Relaxed surfaces of Mg2BeZn3P4 (P-3m1)

Miller indices refer to the conventional cell with roughly a = 7.7 Å, c = 6.3 Å. A slab's termination, or an adsorbate's site, needn't be the most stable one. Unless it was free, the lattice is the bulk crystal's, which may come from another functional.

A (0001) slab with NH3 added as an adsorbate (Be4H3Mg8NP16Zn12), relaxed in r2SCAN with the first 28 atoms held:
44
Lattice="7.7203 0 0 -3.8601 6.686 0 0 0 25.533" pbc="T T F"
Zn 0 2.215 6.213
Zn -1.942 5.579 6.213
Zn 1.942 5.579 6.213
Be 3.86 2.229 6.312
P 2.022 1.167 6.549
P 5.698 1.167 6.549
P 3.86 4.351 6.549
P 0 4.457 6.579
Mg 0 0 8.337
Mg 3.86 0.012 8.298
Mg 1.94 3.337 8.298
Mg 5.78 3.337 8.298
P 0 2.326 9.895
P -1.846 5.523 9.895
P 1.846 5.523 9.895
P 3.86 2.229 9.971
Zn 1.923 1.11 10.663
Zn 5.797 1.11 10.663
Be 0 4.457 10.685
Zn 3.86 4.465 10.663
Be 3.86 2.229 12.348
Zn 0 2.221 12.37
Zn -1.937 5.576 12.37
Zn 1.937 5.576 12.37
P 2.014 1.163 13.138
P 5.706 1.163 13.138
P 3.86 4.36 13.138
P 0 4.457 13.062
Mg 0 0 14.683
Mg -1.878 3.373 14.737
Mg 1.88 3.373 14.736
Mg 0.001 6.627 14.736
P 0.002 2.328 16.405
P -1.841 5.521 16.406
P 1.846 5.523 16.404
P 3.861 2.229 16.674
Zn 1.903 1.098 16.778
Zn 5.819 1.099 16.779
Zn 3.862 4.49 16.778
Be 0.003 4.458 17.056
N 0.007 4.457 18.804
H -0.814 3.976 19.159
H 0.835 3.985 19.154
H 0.003 5.409 19.158

A (0001) slab with NH3 added as an adsorbate (Be4H3Mg8NP16Zn12), relaxed in r2SCAN with the first 28 atoms held:
44
Lattice="7.7203 0 0 -3.8601 6.686 0 0 0 25.533" pbc="T T F"
Zn 0 2.215 6.213
Zn -1.942 5.579 6.213
Zn 1.942 5.579 6.213
Be 3.86 2.229 6.312
P 2.022 1.167 6.549
P 5.698 1.167 6.549
P 3.86 4.351 6.549
P 0 4.457 6.579
Mg 0 0 8.337
Mg 3.86 0.012 8.298
Mg 1.94 3.337 8.298
Mg 5.78 3.337 8.298
P 0 2.326 9.895
P -1.846 5.523 9.895
P 1.846 5.523 9.895
P 3.86 2.229 9.971
Zn 1.923 1.11 10.663
Zn 5.797 1.11 10.663
Be 0 4.457 10.685
Zn 3.86 4.465 10.663
Be 3.86 2.229 12.348
Zn 0 2.221 12.37
Zn -1.937 5.576 12.37
Zn 1.937 5.576 12.37
P 2.014 1.163 13.138
P 5.706 1.163 13.138
P 3.86 4.36 13.138
P 0 4.457 13.062
Mg 3.895 0 14.746
Mg 7.628 0.054 14.711
Mg -1.912 3.314 14.746
Mg 1.923 3.348 14.708
P 3.902 2.206 16.423
P 0.013 2.313 16.43
P 1.865 5.523 16.436
P -1.798 5.497 16.575
Zn 1.944 1.102 16.747
Be 0.047 4.433 16.678
Zn 3.878 4.454 16.747
Zn 5.818 1.101 17.097
N 5.929 1.076 19.214
H 6.748 0.562 19.517
H 5.106 0.638 19.611
H 5.997 2.025 19.563
